Relaxed point defects in VHf3C4 (C2/m)

Each is one defect in a periodic cell, named by the atoms that it adds and removes. Nearby atoms may have rearranged, and its site needn't be the most stable one. Unless it was free, the lattice is the bulk crystal's, which may come from another functional.

Cu in place of one Hf atom (C36CuHf26V9), relaxed in r2SCAN:
72
Lattice="-9.646 0 -5.4537 3.3802 -4.8091 10.9075 6.7605 0 21.8149" pbc="T T T"
V -9.623 0 -5.404
C -8.797 0 -3.626
Hf -4.832 0 -2.728
Cu -7.203 0 -1.24
C -3.935 0 -0.649
V -5.344 -1.584 -0.037
C -6.623 0 0.66
Hf -2.884 0 1.347
C -4.349 -1.604 2
Hf -5.775 0 2.733
Hf -0.479 -1.584 2.755
C -1.906 0 3.481
Hf -3.396 -1.608 4.118
C -4.91 -3.2 4.818
C 0.305 -1.63 4.846
C -4.895 0 4.821
V -0.921 0 5.431
V -0.98 -3.186 5.474
C -2.356 -1.626 6.107
Hf -3.858 -3.224 6.835
Hf 1.465 -1.58 6.753
Hf -3.84 0 6.809
C -0.02 -3.2 7.421
C -0.014 0 7.408
C -5.329 -1.617 7.451
Hf -1.441 -1.603 8.177
C -2.831 -3.181 8.934
C 2.431 -1.604 8.915
C -2.871 0 8.936
Hf 0.955 -3.207 9.545
Hf -4.362 -1.637 9.559
Hf 0.971 0 9.556
C -0.548 -1.58 10.259
V -1.963 -3.225 10.871
V 3.377 -1.635 10.924
V -1.906 0 10.866
C 2.002 -3.196 11.549
C -3.302 -1.63 11.53
C 2.012 0 11.553
Hf 0.495 -1.606 12.256
C -0.969 -3.205 12.908
C -0.986 0 12.887
Hf -2.413 -1.602 13.621
Hf 2.888 0 13.646
Hf 2.901 -3.225 13.662
C 1.462 -1.604 14.383
Hf -0.016 -3.201 15.026
Hf -0.018 0 15.024
C -1.529 -1.609 15.726
C 3.788 0 15.714
C 3.685 -3.179 15.753
V 2.401 -1.623 16.381
C 1.024 -3.184 17.015
C 1.015 0 17.027
Hf 4.845 -3.229 17.661
Hf -0.478 -1.585 17.742
Hf 4.835 0 17.684
C 3.36 -1.609 18.329
C -1.949 -3.192 18.358
Hf 1.94 -3.206 19.085
C 5.811 -3.205 19.823
C 0.55 -1.628 19.841
C 5.791 0 19.782
Hf -0.981 -3.172 20.466
Hf 4.335 -1.602 20.452
C 2.832 -3.229 21.166
V 6.758 -3.175 21.831
C 0.078 -3.179 22.437
C 5.383 -1.614 22.457
Hf 3.875 -3.203 23.163
Hf 0.967 -3.207 24.528
C 4.842 -3.205 25.29

Cu in place of one V atom (C36CuHf27V8, net moment 1.2 μB), relaxed in r2SCAN:
72
Lattice="-9.646 0 -5.4537 3.3802 -4.8091 10.9075 6.7605 0 21.8149" pbc="T T T"
C -8.65 0 -3.375
Hf -4.823 0 -2.727
Hf -7.716 0 -1.326
C -3.921 0 -0.641
Cu 0 0 0
C -6.667 0 0.649
Hf -2.858 0 1.329
C -4.359 -1.6 1.968
Hf -5.802 -3.212 2.741
Hf -5.782 0 2.739
C -1.899 0 3.451
Hf -3.371 -1.588 4.097
C -4.881 -3.126 4.809
C 0.407 -1.602 4.818
C -4.871 0 4.801
V -0.982 -3.191 5.442
V -0.928 0 5.472
C -2.324 -1.604 6.093
Hf -3.845 -3.21 6.807
Hf 1.47 -1.607 6.805
Hf -3.835 0 6.791
C -0.024 -3.203 7.43
C -5.32 -1.602 7.438
C -0.021 0 7.427
Hf -1.443 -1.607 8.181
C -2.861 -3.203 8.931
C 2.434 -1.602 8.923
C -2.864 0 8.934
Hf 0.96 -3.21 9.554
Hf -4.356 -1.607 9.556
Hf 0.95 0 9.57
C -0.561 -1.604 10.268
V -1.904 -3.191 10.919
V 3.38 -1.645 10.907
V -1.957 0 10.89
C -3.293 -1.602 11.543
C 1.995 -3.126 11.552
C 1.985 0 11.56
Hf 0.485 -1.588 12.264
C -0.979 -3.209 12.875
C -0.986 0 12.91
Hf 2.917 -3.212 13.62
Hf -2.422 -1.597 13.648
Hf 2.896 0 13.622
C 1.474 -1.6 14.393
Hf 0.01 -3.221 15.005
Hf -0.027 0 15.032
C 3.788 -3.207 15.726
C -1.5 -1.683 15.716
C 3.781 0 15.712
V 2.398 -1.618 16.35
C 1.056 -3.205 17
C 1.035 0 17.003
Hf 4.85 -3.203 17.712
Hf -0.465 -1.599 17.715
Hf 4.83 0 17.688
C -1.94 -3.207 18.346
C 3.356 -1.606 18.337
Hf 1.937 -3.202 19.088
C 5.764 0 19.736
C 5.815 -3.207 19.83
C 0.519 -1.606 19.839
Hf -0.975 -3.203 20.464
Hf 4.34 -1.599 20.461
C 2.819 -3.205 21.176
V 6.76 -3.164 21.815
V 1.477 -1.618 21.826
C 0.087 -3.207 22.451
C 5.375 -1.683 22.46
Hf 3.865 -3.221 23.171
Hf 6.297 -1.597 24.528
C 4.854 -3.209 25.301

Cu in place of one C atom (C35CuHf27V9), relaxed in r2SCAN:
72
Lattice="-9.646 0 -5.4537 3.3802 -4.8091 10.9075 6.7605 0 21.8149" pbc="T T T"
C -8.683 0 -3.47
Hf -7.67 0 -1.343
Cu -4.383 0 -0.435
V -0.002 0 0.006
C -6.656 0 0.627
Hf -2.745 0 1.46
C -4.354 -1.622 1.955
Hf -5.756 0 2.65
Hf -5.77 -3.219 2.762
C -1.893 0 3.467
Hf -3.395 -1.609 4.113
C -4.873 -3.203 4.81
C 0.407 -1.614 4.811
C -4.906 0 4.806
V -0.952 -3.149 5.401
V -0.972 0 5.443
V -6.239 -1.55 5.484
C -2.325 -1.59 6.079
Hf -3.847 -3.2 6.784
Hf 1.45 -1.595 6.792
Hf -3.818 0 6.797
C -0.007 -3.194 7.449
C -5.318 -1.601 7.421
C -0.001 0 7.439
Hf -1.437 -1.6 8.168
C -2.835 -3.185 8.947
C 2.43 -1.608 8.918
C -2.879 0 8.893
Hf 1.035 -3.149 9.54
Hf -4.375 -1.579 9.534
Hf 0.964 0 9.553
C -0.569 -1.578 10.28
V -1.894 0 10.92
V -2.048 -2.83 10.954
C 2.036 0 11.546
C 2.016 -3.209 11.555
C -3.316 -1.562 11.557
Hf 0.524 -1.605 12.263
C -0.974 -3.187 12.862
C -0.972 0 12.898
Hf 2.931 -3.202 13.639
Hf 2.9 0 13.645
Hf -2.39 -1.59 13.67
C 1.487 -1.606 14.387
Hf -0.015 -3.201 15.021
Hf -0.006 0 15.009
C 3.788 -3.195 15.719
C -1.493 -1.606 15.717
C 3.797 0 15.711
V 2.428 -1.66 16.308
V -2.859 -3.259 16.392
C 1.055 -3.219 16.986
C 1.029 0 16.99
Hf 4.83 -3.214 17.7
Hf -0.467 -1.609 17.691
Hf 4.825 0 17.718
C -1.938 -3.208 18.329
C 3.373 -1.615 18.356
Hf 1.94 0 18.902
Hf 1.944 -3.209 19.076
C 5.81 -3.201 19.825
C 5.805 0 19.841
C 0.545 -1.624 19.855
Hf -0.994 -3.23 20.441
Hf 4.415 -1.66 20.448
C 2.811 -3.231 21.187
V 1.333 -1.979 21.861
C 0.065 -3.247 22.465
C 5.396 -1.6 22.463
Hf 3.904 -3.204 23.171
Hf 6.311 -1.607 24.547
C 4.867 -3.203 25.294
